Relaxed structures from a DFT study of N on O's site next to a vacancy of O in MgO (Fm-3m)

They can include metastable forms and reference structures, such as a clean host or a free molecule. Learned potentials proposed many of the starting structures, and made any amorphous part.

A periodic cell (Mg175NO173, charge +1), relaxed in r2SCAN:
349
Lattice="-14.7133 -6.3057 0 0 -6.3057 14.7133 2.1019 10.5095 12.6114" pbc="T T T"
Mg 0 0 0.001
Mg -12.613 -6.306 2.104
O -12.608 -4.202 2.099
Mg -10.511 -4.204 2.103
O -8.411 -4.202 2.103
Mg -8.412 -2.104 2.099
O -6.313 -2.102 2.097
Mg -4.201 -2.102 2.103
Mg -2.101 -0.003 2.102
O 0.005 0.001 2.096
O -12.61 -6.306 4.205
Mg -10.513 -6.306 4.205
Mg -12.609 -4.204 4.201
O -10.51 -4.201 4.204
Mg -8.411 -4.21 4.203
O -6.312 -4.213 4.198
Mg -10.51 -2.104 4.199
O -8.41 -2.098 4.207
Mg -6.304 -2.126 4.186
O -4.214 -2.119 4.183
Mg -2.108 -2.096 4.203
O -6.342 0.03 4.188
Mg -4.21 0.007 4.235
O -2.083 0.01 4.183
Mg 0 0 4.204
Mg -2.077 2.1 4.185
O 0.011 2.108 4.197
Mg -12.615 -6.306 6.306
O -10.513 -6.308 6.306
Mg -8.412 -6.304 6.304
O -12.607 -4.199 6.306
Mg -10.514 -4.21 6.306
O -8.419 -4.215 6.306
Mg -6.306 -4.219 6.306
O -4.206 -4.204 6.306
O -6.343 -2.163 6.306
Mg -12.613 -2.102 6.306
O -10.502 -2.091 6.306
Mg -8.42 -2.133 6.306
Mg -4.2 -2.076 6.306
O -2.096 -2.108 6.306
Mg -0.005 -2.098 6.306
Mg -6.282 -0.186 6.306
Mg -10.537 -0.016 6.306
Mg -2.127 -0.004 6.306
O 0.002 0.001 6.306
O -8.36 0.052 6.306
N -4.271 0.067 6.306
Mg -4.017 2.077 6.306
O -2.039 2.139 6.306
Mg 0.016 2.101 6.306
O 0.012 4.215 6.306
Mg -12.618 -8.4 8.408
O -12.611 -6.304 8.409
Mg -10.515 -6.301 8.408
O -8.411 -6.306 8.409
Mg -6.305 -6.303 8.41
Mg -12.61 -4.202 8.411
O -10.51 -4.201 8.408
Mg -8.411 -4.209 8.41
O -6.312 -4.212 8.414
Mg -4.204 -4.202 8.407
O -2.103 -4.204 8.409
O -12.606 -2.096 8.408
Mg -10.511 -2.103 8.413
O -8.409 -2.097 8.404
Mg -6.304 -2.125 8.425
O -4.214 -2.119 8.428
Mg -2.109 -2.095 8.408
O 0.003 -2.105 8.41
Mg -12.618 0 8.411
O -10.501 0.012 8.399
Mg -8.405 -0.004 8.414
O -6.342 0.031 8.423
Mg -4.21 0.007 8.376
O -2.083 0.01 8.428
Mg 0 0.001 8.408
O -8.357 2.103 8.358
O -4.233 2.138 8.423
Mg -2.077 2.1 8.426
O 0.01 2.109 8.414
Mg -4.199 4.2 8.415
O -2.105 4.205 8.405
Mg 0.006 4.206 8.411
O -0.003 6.307 8.408
Mg -6.287 2.083 8.599
O -12.608 -8.412 10.508
Mg -10.513 -8.399 10.511
Mg -12.613 -6.304 10.511
O -10.511 -6.305 10.51
Mg -8.41 -6.302 10.512
O -6.308 -6.308 10.511
Mg -4.205 -6.304 10.51
O -12.609 -4.201 10.512
Mg -10.512 -4.203 10.511
O -8.411 -4.202 10.51
Mg -6.306 -4.208 10.513
O -4.206 -4.207 10.514
Mg -2.104 -4.202 10.509
O 0.004 -4.207 10.508
Mg -12.612 -2.101 10.513
O -10.509 -2.097 10.508
Mg -8.413 -2.103 10.513
O -6.312 -2.101 10.513
Mg -4.201 -2.101 10.508
O -2.101 -2.102 10.512
Mg -0.001 -2.1 10.51
O -12.609 0.003 10.508
Mg -10.512 -0.002 10.515
O -8.411 0.01 10.513
Mg -6.306 -0.02 10.538
O -4.212 0.009 10.51
Mg -2.101 -0.002 10.509
O 0.005 0.001 10.515
Mg -12.619 2.103 10.515
O -10.501 2.103 10.502
Mg -8.421 2.1 10.543
Mg -4.182 2.102 10.539
O -2.101 2.108 10.514
Mg 0.006 2.102 10.515
O -8.399 4.194 10.501
Mg -6.304 4.216 10.543
O -4.213 4.206 10.514
Mg -2.098 4.207 10.515
O 0.001 4.207 10.51
O -2.106 6.305 10.508
Mg -0.001 6.306 10.513
O -6.311 2.107 10.562
O -12.606 -10.514 12.606
Mg -12.613 -8.406 12.611
O -10.509 -8.411 12.608
Mg -8.41 -8.402 12.614
O -12.61 -6.306 12.612
Mg -10.513 -6.304 12.61
O -8.41 -6.306 12.61
Mg -6.306 -6.308 12.608
O -4.205 -6.308 12.61
Mg -2.103 -6.305 12.611
Mg -12.612 -4.203 12.612
O -10.511 -4.202 12.61
Mg -8.412 -4.203 12.607
O -6.308 -4.204 12.609
Mg -4.201 -4.204 12.606
O -2.099 -4.205 12.609
Mg 0 -4.203 12.61
O -12.611 -2.1 12.613
Mg -10.513 -2.101 12.612
O -8.41 -2.1 12.611
Mg -6.306 -2.104 12.612
O -4.205 -2.1 12.609
Mg -2.1 -2.101 12.609
O 0.002 -2.103 12.611
Mg -12.613 0.001 12.615
O -10.51 0.002 12.613
Mg -8.413 -0.001 12.62
O -6.309 -0.001 12.619
Mg -4.201 -0.001 12.615
O -2.102 0.001 12.612
Mg 0.001 0 12.611
O -12.609 2.102 12.609
Mg -10.515 2.102 12.621
O -8.412 2.102 12.621
Mg -6.306 2.102 12.635
O -4.202 2.103 12.62
Mg -2.096 2.103 12.619
O 0.002 2.104 12.614
O -10.506 4.202 12.608
Mg -8.411 4.205 12.622
O -6.308 4.207 12.621
Mg -4.201 4.206 12.621
O -2.103 4.204 12.612
Mg 0.001 4.206 12.614
Mg -6.307 6.308 12.618
O -4.208 6.305 12.611
Mg -2.101 6.306 12.615
O 0 6.306 12.611
O -2.105 8.407 12.611
Mg -0.001 8.408 12.613
Mg -12.611 -10.509 14.713
O -10.509 -10.512 14.71
O -12.61 -8.408 14.712
Mg -10.512 -8.408 14.711
O -8.41 -8.409 14.71
Mg -6.306 -8.413 14.708
Mg -12.613 -6.306 14.711
O -10.511 -6.305 14.712
Mg -8.412 -6.307 14.704
O -6.309 -6.31 14.704
Mg -4.201 -6.308 14.708
O -2.102 -6.305 14.712
O -12.61 -4.203 14.716
Mg -10.515 -4.203 14.706
O -8.413 -4.202 14.705
Mg -6.305 -4.206 14.69
O -4.201 -4.202 14.704
Mg -2.096 -4.204 14.705
O 0.003 -4.203 14.71
Mg -12.614 -2.1 14.714
O -10.508 -2.102 14.717
Mg -8.412 -2.101 14.706
O -6.308 -2.1 14.707
Mg -4.2 -2.1 14.704
O -2.102 -2.101 14.712
Mg 0.001 -2.101 14.711
O -12.611 0 14.715
Mg -10.514 0 14.716
O -8.408 -0.003 14.72
Mg -6.306 0.001 14.711
O -4.206 0 14.715
Mg -2.1 0.001 14.712
O 0.001 0 14.714
Mg -12.614 2.103 14.716
O -10.51 2.1 14.717
Mg -8.413 2.102 14.72
O -6.308 2.099 14.72
Mg -4.201 2.102 14.717
O -2.101 2.101 14.716
Mg 0 2.103 14.714
O -8.409 4.203 14.717
Mg -6.307 4.206 14.719
O -4.206 4.201 14.715
Mg -2.101 4.205 14.715
O 0.001 4.204 14.715
Mg -4.203 6.301 14.712
O -2.104 6.302 14.709
Mg -0.001 6.307 14.715
O 0 8.408 14.71
Mg -12.611 -8.407 16.813
O -10.508 -8.405 16.815
O -12.608 -6.303 16.817
Mg -10.512 -6.309 16.81
O -8.411 -6.297 16.811
Mg -6.306 -6.327 16.785
O -4.212 -6.298 16.814
Mg -12.619 -4.203 16.811
O -10.502 -4.203 16.824
Mg -8.421 -4.206 16.782
O -6.311 -4.2 16.762
Mg -4.182 -4.204 16.785
O -2.1 -4.198 16.81
Mg 0.007 -4.204 16.81
O -12.609 -2.104 16.819
Mg -10.513 -2.099 16.814
O -8.399 -2.112 16.825
Mg -6.304 -2.091 16.783
O -4.212 -2.1 16.811
Mg -2.098 -2.099 16.81
O 0.001 -2.1 16.814
Mg -12.616 0.003 16.817
O -10.506 -0.005 16.821
Mg -8.413 0 16.815
O -6.308 -0.01 16.825
Mg -4.2 0.001 16.811
O -2.105 -0.001 16.817
Mg 0 0.001 16.813
O -12.61 2.1 16.816
Mg -10.514 2.103 16.817
O -8.408 2.097 16.82
Mg -6.307 2.108 16.813
O -4.207 2.098 16.818
Mg -2.102 2.103 16.814
O -0.002 2.101 16.815
O -6.309 4.201 16.815
Mg -4.204 4.203 16.814
O -2.104 4.202 16.816
Mg -0.003 4.206 16.815
Mg -2.102 6.306 16.816
O 0 6.304 16.815
Mg -6.287 -4.223 18.725
O -12.605 -8.402 18.917
Mg -12.618 -6.306 18.914
O -10.501 -6.294 18.925
Mg -8.405 -6.31 18.91
O -12.617 -4.203 18.915
Mg -10.541 -4.204 18.9
O -4.233 -4.168 18.901
Mg -12.623 -2.098 18.915
O -10.5 -2.113 18.928
Mg -8.404 -2.107 18.917
Mg -4.199 -2.106 18.91
O -2.105 -2.101 18.92
Mg 0.007 -2.101 18.914
O -12.608 -0.004 18.92
Mg -10.514 0.001 18.915
O -8.398 -0.012 18.928
Mg -6.305 0.03 18.901
O -4.215 -0.009 18.926
Mg -2.1 0.001 18.912
O -0.002 0.001 18.917
O -10.508 2.097 18.92
Mg -8.413 2.11 18.916
O -6.308 2.105 18.916
Mg -4.202 2.11 18.915
O -2.106 2.098 18.918
Mg -0.006 2.103 18.914
O -4.207 4.201 18.918
Mg -2.102 4.207 18.916
O -0.003 4.203 18.918
Mg -0.006 6.31 18.917
O -8.357 -4.203 18.967
O -6.307 -2.154 18.967
O -12.614 -6.304 21.019
Mg -12.636 -4.203 21.019
O -10.554 -4.203 21.019
Mg -8.596 -4.21 21.019
O -8.355 -2.155 21.019
O -12.617 -2.101 21.019
Mg -10.543 -2.087 21.019
O -4.254 -2.15 21.019
Mg -2.07 -2.09 21.019
Mg -6.299 -1.915 21.019
Mg -12.622 0.006 21.018
O -10.5 -0.011 21.02
Mg -8.424 0.031 21.019
O -6.307 0.043 21.019
Mg -4.187 0.028 21.019
O -2.111 -0.008 21.019
Mg 0.002 0.002 21.019
O -8.411 2.105 21.02
Mg -6.307 2.125 21.019
O -4.203 2.105 21.019
Mg -2.101 2.109 21.019
O -0.006 2.1 21.019
O -2.104 4.203 21.02
Mg -0.007 4.209 21.019
O -12.617 -4.203 23.123
Mg -10.541 -4.204 23.138
O -6.307 -2.153 23.071
Mg -12.622 -2.099 23.123
O -10.499 -2.113 23.111
Mg -8.404 -2.107 23.122
Mg -10.512 0.001 23.124
O -8.398 -0.012 23.111
Mg -6.305 0.03 23.137
O -4.215 -0.009 23.112
Mg -2.1 0.001 23.126
O -6.308 2.105 23.123
Mg -4.203 2.109 23.123
O -2.106 2.098 23.12
Mg -0.006 2.103 23.125
O -0.002 4.202 23.121
O -12.608 -2.104 25.22
Mg -10.511 -2.1 25.225
Mg -8.411 0 25.225
O -6.308 -0.009 25.214
Mg -4.201 0 25.227
O -4.208 2.096 25.219
Mg -2.102 2.102 25.224
O -0.002 2.101 25.224

A periodic cell (Mg175NO173, net moment 1 μB), relaxed in r2SCAN:
349
Lattice="-14.7133 -6.3057 0 0 -6.3057 14.7133 2.1019 10.5095 12.6114" pbc="T T T"
Mg -12.603 -6.292 2.102
O -12.611 -4.202 2.102
Mg -10.509 -4.199 2.102
O -8.41 -4.204 2.101
Mg -8.41 -2.1 2.102
O -6.309 -2.101 2.101
Mg -4.22 -2.094 2.104
Mg -2.111 0.013 2.102
O 0 0.016 2.101
O -12.614 -6.307 4.2
Mg -10.507 -6.304 4.206
Mg -12.611 -4.2 4.205
O -10.511 -4.205 4.204
Mg -8.409 -4.202 4.206
O -6.311 -4.202 4.205
Mg -10.51 -2.099 4.204
O -8.408 -2.103 4.205
Mg -6.311 -2.099 4.205
O -4.211 -2.095 4.201
Mg -2.106 -2.104 4.207
O -6.306 0.001 4.204
Mg -4.208 0.001 4.206
O -2.1 -0.002 4.2
Mg 0 0.011 4.213
Mg -2.104 2.105 4.205
O -0.001 2.103 4.205
Mg -12.609 -6.306 6.308
O -10.509 -6.304 6.306
Mg -8.406 -6.305 6.307
O -12.612 -4.205 6.305
Mg -10.509 -4.203 6.306
O -8.409 -4.203 6.307
Mg -6.308 -4.203 6.309
O -4.211 -4.198 6.309
Mg -12.612 -2.101 6.304
O -10.51 -2.103 6.307
Mg -8.409 -2.101 6.306
O -6.308 -2.1 6.307
Mg -4.206 -2.1 6.307
O -2.104 -2.096 6.308
Mg 0 -2.096 6.321
Mg -10.51 0.002 6.302
O -8.407 0 6.307
Mg -6.308 0.001 6.305
O -4.205 0.001 6.306
Mg -2.105 0 6.308
O 0 -0.001 6.304
O -6.305 2.101 6.307
Mg -4.205 2.102 6.306
O -2.102 2.101 6.306
Mg -0.001 2.104 6.307
O -0.001 4.202 6.307
Mg -12.611 -8.408 8.411
O -12.611 -6.303 8.409
Mg -10.508 -6.306 8.409
O -8.408 -6.305 8.408
Mg -6.305 -6.306 8.408
Mg -12.611 -4.205 8.406
O -10.51 -4.203 8.409
Mg -8.408 -4.204 8.408
O -6.308 -4.202 8.41
Mg -4.206 -4.204 8.41
O -2.108 -4.198 8.416
O -12.612 -2.104 8.407
Mg -10.509 -2.102 8.405
O -8.409 -2.101 8.409
Mg -6.306 -2.101 8.408
O -4.205 -2.099 8.409
Mg -2.103 -2.101 8.411
O 0 -2.092 8.418
Mg -12.612 0 8.397
O -10.509 -0.001 8.407
Mg -8.406 0.001 8.404
O -6.307 0.001 8.409
Mg -4.204 0.001 8.408
O -2.103 0.002 8.408
Mg -0.001 0.001 8.412
O -8.408 2.101 8.41
Mg -6.306 2.103 8.407
O -4.204 2.102 8.408
Mg -2.103 2.102 8.407
O 0 2.102 8.408
Mg -4.205 4.204 8.407
O -2.102 4.204 8.409
Mg -0.001 4.203 8.405
O -0.002 6.305 8.407
O -12.611 -8.409 10.51
Mg -10.509 -8.408 10.509
Mg -12.611 -6.309 10.509
O -10.509 -6.306 10.509
Mg -8.407 -6.306 10.51
O -6.307 -6.306 10.511
Mg -4.205 -6.306 10.508
O -12.612 -4.201 10.512
Mg -10.507 -4.205 10.51
O -8.408 -4.203 10.509
Mg -6.305 -4.204 10.509
O -4.206 -4.203 10.512
Mg -2.104 -4.204 10.509
O -0.001 -4.204 10.512
Mg -12.612 -2.111 10.5
O -10.513 -2.098 10.512
Mg -8.405 -2.103 10.509
O -6.305 -2.101 10.508
Mg -4.204 -2.102 10.509
O -2.104 -2.101 10.512
Mg -0.001 -2.101 10.51
O -12.612 0.001 10.494
Mg -10.501 0 10.496
O -8.41 0.001 10.512
Mg -6.302 0 10.507
O -4.204 0.001 10.509
Mg -2.103 0 10.51
O -0.001 0.002 10.51
Mg -12.612 2.11 10.494
O -10.513 2.099 10.513
Mg -8.407 2.104 10.508
O -6.307 2.102 10.51
Mg -4.204 2.102 10.508
O -2.103 2.103 10.508
Mg -0.003 2.101 10.51
O -8.409 4.202 10.511
Mg -6.306 4.204 10.508
O -4.206 4.204 10.508
Mg -2.105 4.202 10.508
O 0.002 4.208 10.512
O -2.1 6.306 10.511
Mg -0.009 6.306 10.496
Mg -12.612 -0.003 12.521
O -12.612 -10.511 12.612
Mg -12.612 -8.408 12.609
O -10.509 -8.411 12.61
Mg -8.409 -8.408 12.61
O -12.612 -6.315 12.602
Mg -10.509 -6.309 12.611
O -8.407 -6.307 12.61
Mg -6.307 -6.306 12.61
O -4.203 -6.308 12.613
Mg -2.104 -6.305 12.609
Mg -12.612 -4.219 12.606
O -10.508 -4.205 12.606
Mg -8.406 -4.205 12.61
O -6.304 -4.205 12.61
Mg -4.204 -4.204 12.61
O -2.102 -4.206 12.612
Mg -0.001 -4.201 12.608
O -12.612 -2.082 12.629
Mg -10.507 -2.105 12.614
O -8.401 -2.098 12.605
Mg -6.302 -2.103 12.609
O -4.204 -2.103 12.611
Mg -2.103 -2.102 12.611
O -0.002 -2.104 12.61
O -10.525 0.004 12.626
Mg -8.392 -0.001 12.604
O -6.302 0.001 12.608
Mg -4.202 0 12.61
O -2.104 0 12.61
Mg -0.001 -0.002 12.611
O -12.612 2.087 12.626
Mg -10.508 2.101 12.612
O -8.41 2.1 12.614
Mg -6.302 2.103 12.61
O -4.205 2.103 12.609
Mg -2.103 2.101 12.61
O -0.002 2.101 12.607
O -10.514 4.201 12.614
Mg -8.407 4.205 12.609
O -6.308 4.203 12.611
Mg -4.207 4.203 12.609
O -2.109 4.208 12.605
Mg -0.003 4.201 12.614
Mg -6.308 6.306 12.609
O -4.209 6.306 12.608
Mg -2.118 6.304 12.604
O 0.015 6.31 12.626
O -2.1 8.405 12.613
Mg -0.002 8.407 12.612
Mg -12.611 -10.505 14.712
O -10.511 -10.511 14.713
O -12.612 -8.41 14.712
Mg -10.509 -8.407 14.712
O -8.408 -8.41 14.711
Mg -6.31 -8.407 14.712
Mg -12.612 -6.311 14.714
O -10.505 -6.314 14.708
Mg -8.407 -6.308 14.714
O -6.304 -6.308 14.712
Mg -4.206 -6.306 14.711
O -2.099 -6.309 14.716
Mg 0 -6.292 14.705
O -12.612 -4.248 14.677
Mg -10.503 -4.214 14.717
O -8.401 -4.207 14.707
Mg -6.304 -4.206 14.713
O -4.203 -4.207 14.713
Mg -2.104 -4.201 14.712
O -0.001 -4.203 14.712
O -10.483 -2.089 14.677
Mg -8.395 -2.113 14.714
O -6.301 -2.104 14.711
Mg -4.204 -2.103 14.713
O -2.105 -2.105 14.712
Mg -0.002 -2.1 14.712
Mg -10.409 -0.01 14.724
O -8.382 0.005 14.708
Mg -6.297 0 14.713
O -4.205 -0.001 14.712
Mg -2.104 -0.002 14.714
O -0.006 -0.008 14.708
O -10.525 2.088 14.71
Mg -8.392 2.109 14.715
O -6.302 2.105 14.712
Mg -4.204 2.101 14.713
O -2.109 2.099 14.708
Mg -0.008 2.092 14.717
Mg -12.611 2.193 14.717
O -8.41 4.202 14.712
Mg -6.304 4.206 14.714
O -4.208 4.204 14.711
Mg -2.114 4.194 14.714
O -0.027 4.217 14.677
Mg -4.213 6.307 14.714
O -2.127 6.311 14.708
Mg -0.101 6.295 14.724
O 0.015 8.394 14.71
Mg -12.612 -2.209 14.751
Mg -12.611 -8.402 16.816
O -10.509 -8.409 16.815
O -12.612 -6.308 16.814
Mg -10.511 -6.303 16.816
O -8.402 -6.312 16.814
Mg -6.311 -6.304 16.816
O -4.202 -6.308 16.814
Mg -12.612 -4.165 16.82
O -10.481 -4.23 16.81
Mg -8.411 -4.203 16.817
O -6.305 -4.205 16.814
Mg -4.207 -4.201 16.815
O -2.104 -4.203 16.815
Mg 0 -4.194 16.816
N -12.612 -2.071 16.785
Mg -10.55 -2.098 16.812
O -8.405 -2.098 16.811
Mg -6.307 -2.103 16.817
O -4.206 -2.104 16.815
Mg -2.104 -2.099 16.816
O -0.002 -2.103 16.815
O -10.483 0.037 16.802
Mg -8.395 0 16.827
O -6.302 0.002 16.816
Mg -4.203 0 16.817
O -2.11 -0.007 16.815
Mg 0 0.003 16.816
O -12.612 2.086 16.796
Mg -10.506 2.1 16.819
O -8.4 2.109 16.812
Mg -6.301 2.104 16.817
O -4.205 2.103 16.815
Mg -2.1 2.103 16.817
O -0.029 2.075 16.811
O -6.305 4.206 16.815
Mg -4.203 4.204 16.817
O -2.105 4.209 16.812
Mg 0.04 4.208 16.812
Mg -2.115 6.306 16.827
O -0.027 6.343 16.803
Mg -12.612 -0.037 16.923
O -12.612 -8.409 18.918
Mg -12.612 -6.301 18.914
O -10.507 -6.31 18.92
Mg -8.41 -6.304 18.916
O -12.612 -4.225 18.938
Mg -10.512 -4.198 18.911
O -8.402 -4.206 18.92
Mg -6.308 -4.203 18.918
O -4.204 -4.205 18.917
Mg -12.612 -2.106 18.878
O -10.481 -2.097 18.944
Mg -8.41 -2.103 18.916
O -6.305 -2.102 18.918
Mg -4.205 -2.101 18.918
O -2.104 -2.104 18.918
Mg -0.001 -2.098 18.918
Mg -10.502 -0.003 18.928
O -8.401 0.006 18.921
Mg -6.303 0 18.92
O -4.205 -0.001 18.919
Mg -2.102 0.001 18.916
O -0.004 -0.005 18.92
O -10.508 2.108 18.919
Mg -8.405 2.104 18.919
O -6.304 2.104 18.918
Mg -4.203 2.103 18.918
O -2.109 2.1 18.92
Mg 0.001 2.108 18.911
O -4.205 4.206 18.918
Mg -2.1 4.203 18.917
O -0.029 4.209 18.944
Mg -0.008 6.303 18.928
O -12.612 0.037 18.962
O -12.612 -6.311 21.023
Mg -12.612 -4.201 21.013
O -10.507 -4.206 21.023
Mg -8.409 -4.202 21.017
O -12.612 -2.101 21.021
Mg -10.511 -2.102 21.016
O -8.401 -2.101 21.026
Mg -6.307 -2.102 21.02
O -4.204 -2.103 21.02
Mg -2.103 -2.101 21.018
Mg -12.612 -0.001 21.024
O -10.504 0.005 21.027
Mg -8.406 -0.001 21.021
O -6.304 0.001 21.021
Mg -4.204 0 21.019
O -2.104 -0.001 21.02
Mg -0.001 0.002 21.015
O -8.406 2.104 21.02
Mg -6.305 2.102 21.02
O -4.205 2.102 21.021
Mg -2.102 2.103 21.017
O -0.004 2.099 21.023
O -2.11 4.205 21.026
Mg 0 4.204 21.016
O -12.612 -4.204 23.12
Mg -10.509 -4.203 23.115
Mg -12.612 -2.101 23.114
O -10.51 -2.103 23.124
Mg -8.407 -2.102 23.119
O -6.305 -2.102 23.123
Mg -10.509 0 23.12
O -8.406 0 23.123
Mg -6.306 0 23.12
O -4.204 0 23.122
Mg -2.104 0 23.117
O -6.305 2.102 23.122
Mg -4.204 2.102 23.12
O -2.103 2.101 23.124
Mg -0.002 2.103 23.115
O -0.001 4.203 23.124
O -12.612 -2.105 25.226
Mg -10.508 -2.101 25.22
Mg -8.408 0.001 25.221
O -6.307 -0.001 25.222
Mg -4.208 0 25.22
O -4.203 2.101 25.223
Mg -2.104 2.103 25.221
O 0.003 2.098 25.226
